Relaxed structures: amorphous Ti69Al19Zr12

A learned potential made each cell by melting and quenching, and DFT then relaxed it at 0 K.

A cell of the glass, with its volume free (Al18Ti67Zr12), relaxed in r2SCAN:
97
Lattice="11.9823 0 0 0 11.9823 0 0 0 11.9823" pbc="T T T"
Zr 8.651 1.055 0.055
Ti 6.429 10.782 0.249
Zr 6.117 7.913 0.262
Ti 0.721 9.784 0.267
Ti 9.505 9.516 0.468
Ti 4.496 0.889 0.702
Ti 11.669 2.036 0.817
Zr 3.629 9.953 0.847
Ti 11.762 7.362 0.861
Ti 8.399 3.87 1.055
Al 10.923 4.773 1.127
Zr 3.008 6.741 1.186
Ti 8.954 6.851 1.318
Ti 2.068 2.673 1.486
Ti 6.255 5.516 1.768
Ti 11.142 11.635 1.766
Ti 4.285 3.781 1.91
Ti 6.618 1.638 2.081
Ti 1.982 11.858 2.212
Al 8.387 11.417 2.432
Al 7.567 8.929 2.458
Ti 9.536 2.091 2.686
Ti 1.565 8.77 2.749
Ti 5.627 11.024 2.929
Ti 4.725 8.31 3
Zr 10.374 9.196 3.131
Al 10.976 6.514 3.269
Ti 4.14 1.445 3.399
Ti 11.724 3.882 3.521
Ti 1.676 6.026 3.501
Al 8.877 4.965 3.584
Ti 0.433 1.516 3.726
Ti 6.516 3.598 3.811
Ti 4.493 5.512 4.097
Al 2.455 3.453 4.206
Ti 6.758 7.052 4.301
Ti 3.381 10.571 4.356
Ti 0.637 10.849 4.359
Al 10.121 11.932 4.401
Ti 7.574 1.253 4.65
Ti 3.098 7.868 5.117
Zr 7.804 10.129 5.139
Ti 9.794 2.815 5.218
Ti 0.453 7.861 5.245
Ti 9.092 7.385 5.26
Ti 5.312 0.278 5.522
Ti 2.503 0.954 5.764
Ti 4.679 3.269 5.905
Ti 5.26 9.145 5.895
Zr 10.923 5.492 5.963
Ti 7.456 4.933 6.05
Ti 10.746 9.623 6.095
Ti 0.508 3.105 6.275
Zr 2.256 5.501 6.359
Ti 11.788 0.534 6.604
Al 5.081 6.255 6.665
Ti 1.609 10.111 6.676
Ti 9.037 0.514 6.782
Ti 7.065 2.384 7.153
Ti 7.325 7.954 7.329
Al 3.933 10.908 7.57
Zr 10.052 3.343 7.892
Zr 6.758 11.32 7.872
Al 2.644 3.112 7.959
Al 10.156 7.396 8.004
Ti 0.793 7.992 8.042
Ti 3.602 8.185 8.002
Al 4.593 1.382 8.083
Ti 9.232 9.952 8.105
Ti 8.339 5.583 8.541
Al 11.728 10.723 8.536
Ti 1.872 0.545 8.622
Ti 0.255 5.24 8.705
Zr 5.432 4.032 8.822
Ti 9.684 0.856 9.244
Ti 2.924 5.491 9.26
Ti 5.833 6.829 9.321
Ti 5.826 9.432 9.596
Ti 2.036 9.907 9.681
Ti 7.922 3.021 9.755
Zr 0.566 2.522 9.872
Ti 8.237 7.992 10.105
Ti 6.278 0.983 10.324
Ti 11.05 8.745 10.324
Ti 4.138 11.516 10.318
Al 8.324 10.8 10.392
Ti 3.467 2.617 10.648
Ti 1.285 7.263 10.616
Ti 10.292 6.047 10.749
Al 3.828 8.041 10.661
Ti 10.207 3.308 10.826
Ti 11.239 11.75 10.994
Al 7.43 5.52 11.143
Ti 4.342 5.328 11.37
Al 1.865 0.415 11.514
Ti 1.227 4.756 11.548
Al 5.999 3.193 11.822

A cell of the glass, with its volume free (Al18Ti67Zr12), relaxed in r2SCAN:
97
Lattice="11.9964 0 0 0 11.9964 0 0 0 11.9964" pbc="T T T"
Ti 7.785 11.782 0.022
Ti 1.284 1.077 0.072
Ti 5.901 7.168 0.058
Ti 8.781 9.144 0.164
Ti 8.429 6.317 0.34
Ti 3.356 5.989 0.426
Ti 3.558 8.697 0.531
Ti 10.266 4.243 0.552
Zr 4.057 11.524 0.558
Zr 10.618 11.456 0.696
Ti 1.648 3.859 1.026
Al 1.421 10.475 0.99
Ti 6.293 9.681 1.13
Ti 5.908 1.532 1.457
Ti 7.088 4.113 1.503
Ti 1.304 7.524 1.643
Al 8.966 1.875 1.714
Zr 10.517 7.309 1.663
Ti 2.781 1.508 2.229
Ti 11.639 2.416 2.155
Ti 5.585 6.25 2.426
Zr 3.973 4.062 2.542
Ti 8.317 10.644 2.618
Ti 7.839 7.722 2.708
Al 0.004 5.118 2.791
Ti 11.326 9.804 2.784
Ti 0.623 0.159 3.043
Ti 8.99 4.771 2.991
Al 4.704 8.592 2.993
Ti 5.155 11.359 3.328
Zr 2.225 9.627 3.523
Ti 2.703 6.55 3.83
Ti 4.715 1.994 4.128
Ti 0.142 7.596 4.127
Zr 10.142 0.206 4.237
Zr 7.51 1.542 4.23
Ti 6.308 4.327 4.161
Zr 1.558 3.156 4.393
Ti 6.667 9.415 4.614
Al 10.568 3.042 4.663
Al 2.725 0.085 4.823
Ti 10.289 5.836 4.981
Zr 9.466 8.819 4.962
Ti 4.959 6.959 5.139
Al 7.59 6.634 5.251
Ti 0.123 10.384 5.407
Al 3.873 4.369 5.635
Ti 4.093 9.632 5.651
Al 8.382 4.099 5.882
Al 0.902 5.589 5.893
Ti 5.379 11.958 5.93
Ti 0.281 1.216 6.114
Al 1.755 8.364 6.178
Ti 6.022 2.754 6.349
Ti 8.123 11.127 6.29
Al 3.28 1.723 6.713
Ti 9.347 1.626 6.79
Ti 11.222 7.525 6.845
Ti 10.884 4.2 7.162
Ti 6.083 5.412 7.391
Zr 6.217 8.497 7.408
Zr 3.183 6.375 7.533
Ti 10.659 11.243 7.512
Ti 1.909 11.254 7.49
Ti 1.549 3.571 7.686
Ti 8.896 6.15 7.715
Al 9.117 8.919 7.848
Al 6.862 0.945 8.058
Al 3.454 9.098 8.327
Ti 7.82 3.359 8.489
Ti 4.515 11.601 8.54
Al 11.449 1.873 8.592
Ti 0.418 9.057 8.698
Zr 4.823 3.129 8.786
Ti 0.436 6.004 8.81
Ti 7.423 10.671 9.296
Ti 2.258 1.42 9.416
Ti 9.048 0.756 9.58
Ti 4.922 6.747 9.747
Ti 10.032 4.091 9.837
Ti 7.531 7.964 9.93
Al 0.091 11.634 9.937
Ti 2.8 4.786 9.986
Ti 7.54 5.358 10.052
Ti 10.128 7.142 10.11
Ti 9.96 10.14 10.074
Al 2.307 7.647 10.297
Ti 0.583 3.561 10.421
Ti 2.503 10.603 10.351
Ti 5.222 9.615 10.481
Ti 5.868 0.783 10.594
Ti 7.828 2.711 11.256
Ti 10.749 1.862 11.352
Ti 5.403 4.388 11.391
Ti 11.945 8.892 11.377
Ti 0.344 6.029 11.554
Ti 3.683 2.385 11.666

A cell of the glass, with its volume free (Al20Ti71Zr12), relaxed in r2SCAN:
103
Lattice="12.2093 0 0 0 12.2093 0 0 0 12.2093" pbc="T T T"
Ti 11.616 8.504 0.129
Zr 0.004 11.458 0.179
Ti 4.839 3.919 0.26
Al 2.193 9.395 0.295
Ti 4.927 10.466 0.41
Ti 7.631 12.051 0.417
Ti 2.125 4.491 0.466
Zr 10.113 1.621 0.66
Al 7.42 3.129 0.849
Ti 4.016 7.524 0.837
Ti 5.329 1.236 1.226
Ti 2.858 12.096 1.21
Al 0.765 1.754 1.386
Ti 7.277 9.64 1.428
Ti 1.372 6.866 1.526
Ti 6.715 5.813 1.607
Ti 9.969 10.495 1.656
Ti 9.304 4.887 1.959
Ti 8.835 7.842 1.967
Ti 11.984 4.178 2.08
Ti 3.057 2.696 2.355
Al 3.898 5.47 2.615
Zr 0.756 9.887 2.656
Zr 11.276 7.048 2.791
Ti 11.517 0.182 2.994
Ti 7.654 1.532 2.973
Ti 5.731 3.537 3.033
Ti 3.934 10.264 3.031
Zr 5.702 7.878 3.133
Ti 6.351 11.371 3.242
Al 10.224 2.556 3.353
Ti 2.858 7.946 3.489
Al 1.959 0.391 3.63
Ti 9.108 11.775 3.846
Ti 4.614 1.035 3.891
Ti 1.368 5.338 3.908
Ti 8.222 6.486 4.141
Ti 10.685 9.558 4.32
Ti 8.024 3.734 4.4
Ti 7.792 9.371 4.509
Zr 0.57 2.616 4.745
Ti 10.792 4.952 4.66
Al 3.512 3.773 4.83
Ti 0.776 7.934 5.075
Ti 5.735 5.541 5.242
Ti 2.128 10.504 5.168
Ti 7.208 0.36 5.552
Ti 4.77 8.85 5.561
Ti 12.042 11.828 5.613
Ti 4.737 11.429 5.774
Ti 5.859 2.825 5.943
Al 3.141 6.519 5.902
Zr 9.718 1.642 5.972
Zr 2.904 1.321 6.296
Ti 9.628 7.937 6.345
Ti 8.449 5.205 6.415
Al 9.393 10.847 6.373
Ti 1.238 4.621 6.634
Ti 7.027 7.505 6.61
Al 10.818 3.879 7.136
Ti 11.739 6.587 7.103
Al 2.433 8.86 7.176
Ti 11.904 9.444 7.311
Ti 6.747 10.055 7.309
Zr 3.822 4.179 7.612
Al 5.481 0.911 7.94
Ti 1.444 11.496 7.934
Ti 0.63 2.159 8.032
Ti 7.812 2.909 7.991
Ti 4.775 7.691 8.079
Al 10.936 12.199 8.106
Al 6.357 5.287 8.176
Ti 8.056 0.206 8.384
Ti 4.109 10.72 8.423
Ti 2.06 6.471 8.487
Ti 9.204 9.508 8.748
Zr 9.282 5.506 8.995
Al 3.077 1.256 9.118
Al 12.089 4.878 9.265
Ti 10.197 2.329 9.381
Ti 7.317 7.593 9.413
Ti 11.18 7.607 9.723
Ti 1.558 8.963 9.704
Ti 5.269 3.001 9.809
Al 11.539 10.292 9.911
Ti 2.314 3.819 9.976
Zr 6.811 10.367 10.236
Ti 0.389 0.785 10.268
Zr 4.365 5.845 10.397
Ti 4.178 8.817 10.498
Ti 7.678 1.926 10.642
Al 9.695 12.08 10.606
Al 2.658 11.325 10.725
Ti 5.17 0.382 10.787
Ti 7.053 4.989 10.981
Ti 1.527 6.512 11.06
Ti 0.017 3.196 11.431
Al 9.501 3.996 11.469
Ti 8.92 6.819 11.604
Ti 9.169 9.579 11.558
Ti 2.863 1.926 11.8
Ti 6.328 7.698 11.858
Ti 11.36 5.854 12.133

A cell of the glass, with its volume free (Al18Ti67Zr12), relaxed in r2SCAN:
97
Lattice="11.9787 0 0 0 11.9787 0 0 0 11.9787" pbc="T T T"
Al 4.71 10.413 0.242
Ti 0.42 0.492 0.384
Al 9.172 9.119 0.581
Ti 4.562 3.363 0.654
Ti 8.081 6.446 1.442
Ti 5.709 1.281 1.51
Zr 9.87 1.663 1.536
Al 7.265 3.769 1.543
Ti 2.396 5.065 1.456
Zr 7.6 11.508 1.462
Ti 2.955 1.361 1.607
Al 5.235 5.821 1.624
Ti 3.59 8.054 1.641
Ti 6.323 8.625 1.552
Al 0.366 3.093 1.754
Zr 10.902 7.148 1.846
Zr 2.108 10.561 1.848
Ti 10.767 10.874 2.242
Ti 9.911 4.441 2.407
Ti 1.309 7.927 2.918
Ti 4.88 10.915 2.919
Al 0.648 0.835 3.112
Ti 8.488 8.622 3.215
Zr 5.142 3.483 3.536
Ti 8.022 2.184 3.593
Ti 2.387 3.241 3.552
Ti 0.498 5.129 3.907
Al 3.149 6.033 3.889
Ti 7.733 5.068 4.033
Zr 5.916 7.205 4.149
Ti 3.353 0.809 4.209
Ti 8.697 11.438 4.155
Ti 10.803 2.827 4.394
Ti 3.497 8.838 4.365
Ti 10.098 6.497 4.522
Ti 10.755 9.322 4.452
Al 6.434 9.897 4.819
Ti 1.49 10.546 4.94
Ti 6.21 0.675 4.966
Ti 11.06 0.089 5.266
Ti 0.506 7.813 5.538
Ti 1.196 1.797 5.577
Ti 8.304 8.29 5.788
Al 6.787 3.249 5.861
Ti 4.804 5.222 5.873
Ti 4.169 11.109 5.989
Ti 2.249 4.184 6.071
Ti 8.852 1.439 6.282
Ti 9.331 4.435 6.357
Ti 4.193 2.245 6.523
Ti 2.736 6.921 6.577
Ti 7.204 6.053 6.717
Al 0.066 5.573 6.823
Ti 9.161 10.715 6.784
Ti 5.225 8.366 6.87
Al 11.761 9.987 7.141
Ti 11.4 2.995 7.152
Ti 1.674 0.046 7.341
Ti 6.516 10.924 7.431
Zr 10.07 7.389 7.586
Ti 2.574 9.646 7.713
Ti 10.899 0.633 8.105
Ti 6.612 1.509 8.111
Al 3.677 4.725 8.158
Al 4.097 0.217 8.434
Ti 6.524 3.911 8.459
Ti 7.441 8.561 8.462
Ti 1.602 2.302 8.721
Al 9.085 2.751 8.746
Ti 5.655 6.425 8.942
Zr 0.516 7.883 9.076
Ti 10.805 4.773 9.234
Ti 8.35 5.594 9.152
Al 3.225 7.37 9.248
Ti 8.412 11.953 9.272
Ti 1.353 5.017 9.383
Ti 5.004 9.708 9.427
Ti 9.781 9.628 9.562
Ti 0.271 11.074 9.658
Zr 4.372 2.671 9.859
Ti 5.754 0.293 10.552
Ti 11.162 2.336 10.655
Ti 10.348 7.059 10.781
Al 2.612 9.391 10.788
Zr 2.727 0.29 10.853
Ti 7.636 7.549 10.947
Ti 7.217 10.095 10.93
Ti 3.632 5.26 10.965
Zr 7.651 2.147 11.171
Al 6.427 4.962 11.17
Ti 5.023 7.587 11.395
Al 1.926 3.022 11.484
Ti 10.01 11.733 11.477
Ti 9.284 4.612 11.594
Ti 11.894 5.007 11.879
Ti 1.578 7.131 11.855
Zr 11.971 9.446 11.952

A cell of the glass, with its volume free (Al20Ti71Zr12), relaxed in r2SCAN:
103
Lattice="12.2181 0 0 0 12.2181 0 0 0 12.2181" pbc="T T T"
Ti 11.675 4.41 0.225
Ti 4.805 6.747 0.232
Ti 2.144 7.782 0.191
Zr 7.947 2.174 0.287
Ti 4.168 2.876 0.342
Al 0.467 0.959 0.628
Ti 9.209 9.578 0.734
Ti 6.304 9.024 0.767
Al 1.678 10.628 0.771
Ti 5.262 11.732 0.829
Zr 10.667 7.099 0.91
Al 9.018 4.722 1.232
Ti 3.033 0.605 1.449
Al 1.655 3.162 1.507
Ti 6.436 5.029 1.902
Ti 3.889 9.44 1.894
Ti 11.317 11.23 1.914
Ti 8.265 12.043 1.886
Zr 10.754 2.433 2.136
Ti 3.686 4.982 2.328
Zr 0.931 5.961 2.321
Al 0.485 8.904 2.274
Al 8.147 7.536 2.414
Zr 5.789 1.982 2.492
Ti 8.202 2.873 3.2
Ti 6.465 10.149 3.19
Al 0.822 0.808 3.307
Zr 5.213 7.192 3.325
Ti 10.699 5.202 3.447
Ti 9.086 10.169 3.592
Ti 2.471 10.684 3.599
Ti 3.216 2.545 3.696
Ti 4.676 12.046 3.781
Al 10.133 0.451 4.061
Zr 10.7 7.972 4.121
Ti 0.654 3.49 4.184
Ti 8.056 5.341 4.247
Zr 2.173 7.907 4.321
Ti 5.409 4.438 4.421
Ti 7.363 0.549 4.607
Ti 0.101 10.615 4.672
Ti 10.037 3.348 5.106
Ti 2.852 5.178 5.058
Zr 7.608 7.976 5.255
Ti 4.644 9.196 5.268
Ti 0.27 6.073 5.395
Ti 2.384 0.341 5.585
Al 4.948 1.763 5.604
Al 11.989 1.277 5.903
Al 7.326 3.146 5.97
Ti 7.325 10.566 5.952
Ti 10.06 10.705 6.144
Al 9.871 6.051 6.209
Al 2.438 2.897 6.285
Al 2.191 9.877 6.377
Ti 4.602 6.724 6.59
Ti 11.895 8.721 6.744
Ti 4.769 11.341 6.659
Zr 9.215 1.183 6.81
Ti 12.052 3.872 6.858
Ti 7.131 5.688 6.903
Ti 4.794 4.047 7.169
Al 1.978 7.21 7.217
Ti 0.195 11.365 7.517
Ti 6.475 8.6 7.738
Ti 9.308 8.595 7.711
Ti 6.536 1.087 7.804
Ti 9.503 3.865 7.994
Ti 11.761 6.251 8.209
Ti 3.968 1.502 8.304
Ti 1.297 1.779 8.4
Ti 2.12 4.656 8.361
Ti 3.944 8.908 8.366
Ti 8.203 11.221 8.5
Al 2.737 11.315 8.582
Ti 11.039 1.153 8.894
Ti 6.976 3.693 8.977
Ti 8.302 6.365 9.031
Ti 5.541 6.033 9.163
Ti 0.983 8.862 9.307
Ti 5.358 11.128 9.299
Ti 10.651 10.419 9.391
Al 11.973 3.911 9.581
Ti 8.615 1.583 9.835
Al 4.182 3.753 9.93
Ti 3.043 6.92 9.887
Ti 10.47 7.411 10.195
Ti 8.423 9.033 10.256
Al 5.734 8.457 10.411
Zr 0.691 11.785 10.483
Ti 5.86 1.553 10.575
Ti 9.448 4.632 10.73
Ti 0.551 6.281 10.796
Al 3.435 0.45 10.901
Ti 1.742 2.634 10.997
Ti 3.577 9.891 11.221
Zr 7.317 11.311 11.341
Ti 10.903 2.261 11.371
Ti 6.332 4.464 11.532
Ti 11.767 9.414 11.74
Ti 10.077 11.935 11.661
Ti 2.706 5.061 11.844
Ti 7.642 6.847 11.831
